Relaxed structures: amorphous Fe55Co32Y13

A learned potential made each cell by melting and quenching, and DFT then relaxed it at 0 K.

A cell of the glass, with its volume free (Co31Fe54Y13), relaxed in r2SCAN:
98
Lattice="11.1317 0 0 0 11.1317 0 0 0 11.1317" pbc="T T T"
Co 1.099 5.343 0.081
Co 7.883 4.191 0.15
Y 7.818 9.56 0.21
Fe 3.625 3.961 0.272
Fe 3.383 8.383 0.67
Fe 9.435 2.508 0.922
Fe 7.219 1.884 1.009
Co 10.146 4.686 1.036
Fe 4.647 1.684 1.052
Y 10.861 7.546 1.06
Co 2.323 6.516 1.553
Co 2.418 1.231 1.719
Fe 5.859 3.922 1.68
Co 0.007 0.738 1.755
Fe 4.648 6.099 1.841
Y 7.611 6.429 1.942
Co 6.071 11.064 1.896
Fe 5.608 8.628 2.04
Co 9.913 9.967 2.003
Fe 3.826 10.412 2.14
Fe 1.348 4.441 2.283
Fe 8.566 0.649 2.605
Co 3.639 3.575 2.628
Co 8.283 3.667 2.862
Fe 7.984 9.158 2.973
Fe 10.623 2.676 3.06
Fe 3.458 7.985 3.066
Fe 10.312 5.29 3.197
Fe 6.461 2.166 3.37
Y 1.278 9.932 3.351
Fe 4.159 1.34 3.474
Fe 1.154 6.825 3.647
Fe 1.751 1.862 3.836
Co 3.315 5.683 3.871
Fe 9.913 7.731 3.883
Fe 5.641 4.646 4.117
Fe 5.56 7.206 4.177
Fe 8.32 5.731 4.589
Y 6.03 10.402 4.585
Co 8.468 1.836 4.667
Fe 1.227 4.13 4.678
Co 3.707 3.235 5.015
Fe 9.761 3.823 5.088
Y 9.541 10.349 5.147
Fe 7.643 8.073 5.187
Fe 10.828 1.771 5.398
Fe 10.825 5.982 5.477
Fe 3.461 0.625 5.587
Co 5.649 1.94 5.633
Fe 7.34 3.631 5.714
Fe 2.005 6.242 5.794
Y 3.25 8.808 5.844
Co 4.385 6.107 5.98
Fe 0.461 8.45 5.969
Co 1.162 10.875 6.088
Fe 1.792 2.151 6.328
Co 6.714 5.949 6.252
Co 9.5 7.623 6.413
Fe 7.661 0.939 6.679
Co 5.283 4.147 6.791
Fe 5.752 8.045 6.79
Fe 2.818 4.344 6.926
Fe 9.036 5.254 6.91
Fe 0.266 3.944 7.096
Co 7.737 9.521 7.228
Co 4.015 2.224 7.363
Fe 8.931 2.909 7.363
Fe 0.633 6.611 7.737
Fe 2.465 0.269 7.948
Y 5.242 10.868 7.891
Fe 3.114 6.671 8.021
Fe 7.812 7.067 8.002
Co 1.641 9.107 8.09
Y 10.768 0.973 8.193
Co 6.35 2.33 8.153
Fe 7.123 4.517 8.518
Co 2.032 2.594 8.636
Fe 5.419 6.435 8.611
Co 8.074 0.123 8.833
Y 10.033 8.804 8.874
Co 4.302 4.149 9.007
Fe 1.857 4.855 9.113
Co 6.521 8.747 9.067
Fe 3.773 8.644 9.261
Y 9.908 5.09 9.5
Fe 3.959 1.691 9.759
Fe 8.301 2.297 9.78
Co 1.548 7.409 9.861
Co 7.658 6.751 10.249
Co 6.357 0.72 10.328
Fe 5.9 3.046 10.434
Fe 3.533 6.262 10.468
Y 1.767 10.517 10.741
Fe 5.804 5.38 10.818
Fe 9.74 0.422 10.985
Y 0.903 2.648 11.044
Co 5.525 7.708 10.955
Fe 4.9 10.162 11.002

A cell of the glass, with its volume free (Co33Fe56Y13), relaxed in r2SCAN:
102
Lattice="11.259 0 0 0 11.259 0 0 0 11.259" pbc="T T T"
Fe 6.664 1.279 0.041
Fe 4.457 2.781 0.215
Co 9.684 8.181 0.195
Fe 8.713 10.601 0.246
Fe 0.157 3.53 0.288
Fe 10.57 5.828 0.291
Co 7.247 3.6 0.444
Co 2.505 8.44 0.542
Fe 7.961 6.089 0.64
Fe 10.687 0.929 0.924
Fe 4.48 0.552 1.14
Fe 2.166 10.684 1.143
Fe 1.92 1.915 1.331
Co 5.745 6.608 1.45
Fe 0.639 7.57 1.397
Co 9.328 4.304 1.631
Co 8.577 1.699 1.692
Fe 7.869 8.799 1.781
Fe 6.81 11.067 1.918
Fe 4.615 4.554 2.049
Fe 10.661 9.492 1.964
Fe 6.241 2.293 2.172
Fe 9.617 7.016 2.246
Co 2.162 4.069 2.31
Y 4.649 9.035 2.331
Fe 10.926 2.745 2.461
Fe 6.959 4.856 2.619
Fe 0.189 5.318 2.561
Fe 2.619 6.527 2.641
Co 3.907 2.423 2.744
Co 0.579 0.31 2.803
Fe 9.042 10.854 2.955
Fe 2.979 0.293 3.161
Fe 1.845 9.283 3.224
Co 7.192 7.257 3.442
Co 8.421 3.156 3.56
Fe 5.255 0.431 3.704
Fe 5.059 6.354 3.805
Co 1.624 2.362 3.895
Fe 8.958 5.418 3.886
Fe 0.324 7.542 3.942
Co 7.498 1.053 4.004
Fe 9.198 8.526 4.047
Fe 6.954 9.698 4.022
Co 10.075 1.415 4.179
Fe 5.797 2.826 4.403
Fe 3.657 4.322 4.388
Fe 10.998 10.117 4.467
Co 1.469 5.226 4.584
Fe 10.966 3.688 4.705
Fe 3 7.422 4.744
Fe 6.654 4.904 5.003
Fe 1.59 0.291 5.136
Co 3.67 1.669 5.147
Fe 3.708 10.035 5.117
Co 5.36 8.386 5.234
Co 10.466 5.965 5.468
Co 1.528 9.231 5.754
Y 8.695 10.749 5.984
Co 1.983 3.002 6.133
Co 10.514 8.468 6.143
Fe 11.233 1.612 6.216
Y 8.614 2.982 6.3
Fe 4.943 6.365 6.299
Co 1.157 6.925 6.281
Y 7.901 7.146 6.265
Fe 4.776 3.59 6.451
Y 5.76 0.686 6.578
Fe 2.86 5.286 6.56
Fe 0.385 4.489 7.03
Fe 3.166 7.966 7.082
Fe 11.202 10.607 7.211
Co 6.494 5.021 7.347
Fe 10.584 6.737 7.85
Y 2.679 11.14 7.827
Co 0.894 8.596 8.037
Co 8.909 5.045 8.09
Y 5.506 8.988 8.3
Co 9.308 0.625 8.405
Fe 1.798 6.213 8.483
Fe 4.333 6.197 8.749
Y 3.126 3.376 8.768
Y 9.052 9.12 8.871
Y 0.057 2.202 8.991
Y 6.638 3.043 9.094
Fe 7.207 0.102 9.269
Fe 6.81 6.333 9.276
Co 11.234 4.992 9.415
Fe 2.789 8.248 9.469
Fe 4.859 0.724 9.695
Co 9.128 6.552 9.788
Co 0.297 7.409 10.053
Fe 9.153 4.145 10.343
Y 0.478 10.241 10.338
Co 2.721 1.143 10.571
Fe 8.952 1.647 10.566
Co 3.792 10.095 10.665
Fe 4.761 7.657 10.822
Fe 5.525 5.096 10.948
Co 7.148 8.056 10.857
Co 6.145 10.12 11.061
Y 2.464 5.574 11.236

A cell of the glass, with its volume free (Co31Fe54Y13), relaxed in r2SCAN:
98
Lattice="11.1408 0 0 0 11.1408 0 0 0 11.1408" pbc="T T T"
Fe 6.216 0.432 0.02
Fe 2.755 3.073 0.002
Co 6.831 4.332 0.145
Y 9.582 4.704 0.272
Co 8.831 1.825 0.38
Co 0.11 2.599 0.424
Co 1.352 5.014 0.391
Co 2.418 7.518 0.419
Fe 3.489 0.65 0.549
Co 5.003 2.452 0.534
Fe 0.134 7.216 0.773
Y 4.759 9.216 0.853
Fe 1.315 9.63 1.006
Y 4.319 5.439 1.174
Co 9.853 9.468 1.251
Fe 7.888 10.92 1.607
Fe 1.345 1.133 1.686
Fe 7.15 6.163 1.702
Fe 7.414 8.53 1.81
Fe 10.105 0.703 2.091
Co 9.278 7.192 2.228
Fe 1.076 3.626 2.288
Co 5.184 0.353 2.36
Y 7.093 2.675 2.384
Co 1.971 5.925 2.478
Co 2.783 10.697 2.542
Co 9.941 3.038 2.672
Fe 10.925 5.516 2.825
Fe 2.947 7.996 2.755
Fe 0.373 8.189 2.868
Y 3.591 2.682 3.062
Fe 5.391 7.536 3.299
Fe 8.564 5.126 3.436
Fe 0.405 10.511 3.486
Fe 6.724 10.027 3.592
Co 6.138 5.246 3.73
Fe 9.245 9.449 3.656
Co 4.407 9.747 3.898
Co 3.791 5.735 4.052
Fe 8.688 0.658 4.163
Fe 7.55 7.521 4.268
Fe 9.979 6.987 4.444
Fe 1.848 4.462 4.636
Co 2.099 9.278 4.567
Fe 2.83 0.377 4.718
Y 0.219 1.898 4.734
Co 8.611 3.197 4.748
Fe 1.413 6.785 4.713
Fe 10.498 4.639 5.144
Fe 3.734 7.733 5.199
Co 0.04 8.805 5.324
Y 5.636 1.037 5.359
Fe 5.795 8.938 5.629
Fe 4.424 4.11 5.703
Co 6.683 3.951 5.807
Co 5.65 6.322 5.798
Co 7.707 10.174 5.834
Fe 8.364 5.757 5.945
Fe 2.69 2.508 5.97
Co 10.031 10.685 6.015
Fe 9.036 8.309 6.178
Fe 3.671 9.932 6.433
Fe 1.253 10.677 6.494
Fe 2.883 5.888 6.684
Fe 10.858 6.577 6.664
Fe 1.936 8.142 6.893
Co 1.283 4.188 6.976
Y 8.524 1.619 7.16
Fe 6.998 7.617 7.221
Fe 3.307 0.903 7.523
Fe 10.297 4.221 7.62
Fe 4.454 7.88 7.555
Fe 0.786 1.841 7.668
Fe 5.429 2.772 7.748
Co 10.937 8.923 7.699
Fe 4.896 5.415 7.873
Co 8.686 9.719 8.082
Co 3.105 3.234 8.332
Y 5.922 10.43 8.409
Y 7.691 4.675 8.501
Fe 9.098 7.376 8.532
Co 10.725 11.135 8.52
Y 0.731 6.626 9.231
Y 2.34 9.889 9.308
Fe 10.074 2.236 9.475
Fe 0.875 3.715 9.463
Co 3.491 7.295 9.524
Fe 4.39 1.512 9.614
Co 3.045 5.108 9.682
Co 1.683 1.474 9.769
Fe 8.649 0.154 9.913
Fe 7.075 2.256 9.942
Fe 5.079 3.981 9.869
Y 6.223 7.094 10.013
Fe 10.292 9.171 10.063
Co 7.636 9.436 10.788
Fe 11.089 0.223 10.91
Fe 8.9 7.458 11.028

A cell of the glass, with its volume free (Co33Fe56Y13), relaxed in r2SCAN:
102
Lattice="11.2492 0 0 0 11.2492 0 0 0 11.2492" pbc="T T T"
Fe 8.342 8.975 0.268
Co 2.946 5.658 0.351
Fe 10.852 7.528 0.478
Co 3.857 9.811 0.549
Fe 9.161 0.04 0.564
Fe 0.409 1.047 0.595
Co 2.711 1.357 0.68
Fe 9.588 2.545 0.665
Fe 7.46 4.13 0.946
Fe 2.228 8.059 0.882
Fe 6.516 10.944 1.092
Co 4.588 7.279 1.158
Fe 5.387 2.292 1.323
Fe 9.865 5.043 1.335
Co 8.55 6.938 1.302
Co 10.822 9.704 1.322
Fe 2.524 3.732 1.68
Co 6.385 8.635 1.702
Co 4.68 4.504 1.978
Fe 0.839 5.798 1.965
Co 4.273 0.217 2.056
Fe 7.721 1.531 2.148
Co 0.217 3.296 2.121
Fe 1.676 10.554 2.127
Co 6.361 6.075 2.247
Co 8.525 10.131 2.538
Fe 10.42 0.933 2.576
Fe 3.067 6.371 2.68
Fe 3.664 9.111 2.815
Fe 1.847 1.67 2.909
Fe 1.155 8.192 2.859
Fe 9.165 3.199 2.997
Fe 10.086 7.433 3.074
Fe 8.414 5.427 3.245
Fe 6.667 3.6 3.286
Fe 7.665 7.812 3.45
Co 5.79 1.115 3.652
Fe 4.05 2.642 3.711
Fe 10.678 9.909 3.693
Fe 6.3 9.997 3.687
Fe 5.262 7.555 3.805
Co 10.676 4.939 3.877
Fe 1.984 4.146 3.972
Fe 3.394 0.108 4.201
Co 11.146 2.632 4.342
Fe 4.465 5.111 4.373
Co 0.686 0.401 4.549
Fe 1.089 6.36 4.565
Co 3.089 7.547 4.677
Y 8.652 0.902 4.825
Fe 1.763 9.524 4.755
Fe 6.664 5.826 4.863
Fe 8.71 9.314 5.04
Co 8.921 6.841 5.227
Co 10.995 8.136 5.208
Fe 4.349 9.44 5.342
Co 2.077 1.982 5.419
Fe 5.975 2.869 5.416
Co 6.74 8.372 5.8
Co 6.305 11.018 5.797
Y 8.806 4.134 5.979
Fe 3.604 3.513 6.142
Fe 0.805 4.096 6.172
Co 2.669 5.593 6.189
Fe 4.451 1.184 6.293
Fe 4.793 7.029 6.343
Fe 2.496 11.045 6.491
Fe 11.001 1.967 6.571
Co 10.746 6.167 6.606
Co 5.593 4.849 6.737
Y 10.939 10.36 6.87
Fe 7.377 6.556 7.17
Fe 9.331 8.079 7.263
Fe 8.004 10.196 7.32
Y 2.184 8.073 7.353
Y 7.145 1.74 7.87
Y 5.12 9.684 7.958
Co 4.824 2.871 8.123
Fe 10.51 3.754 8.196
Fe 0.865 5.568 8.243
Y 2.06 2.063 8.341
Co 11.162 7.762 8.743
Fe 6.787 4.697 8.785
Y 3.563 5.161 8.785
Fe 5.714 6.927 8.822
Co 7.545 8.495 8.931
Y 9.979 1.176 9.317
Y 9.248 6.157 9.635
Fe 9.693 9.377 9.572
Fe 7.51 10.667 9.859
Co 8.538 3.553 10.03
Y 4.693 0.659 10.135
Co 1.457 6.824 10.242
Fe 3.83 7.753 10.238
Y 1.383 10.003 10.24
Co 5.894 3.215 10.262
Co 5.776 9.132 10.627
Y 0.643 4.002 10.719
Fe 7.454 1.629 10.955
Co 3.715 3.271 10.963
Fe 6.778 7.078 11.019
Fe 5.272 5.336 11.053
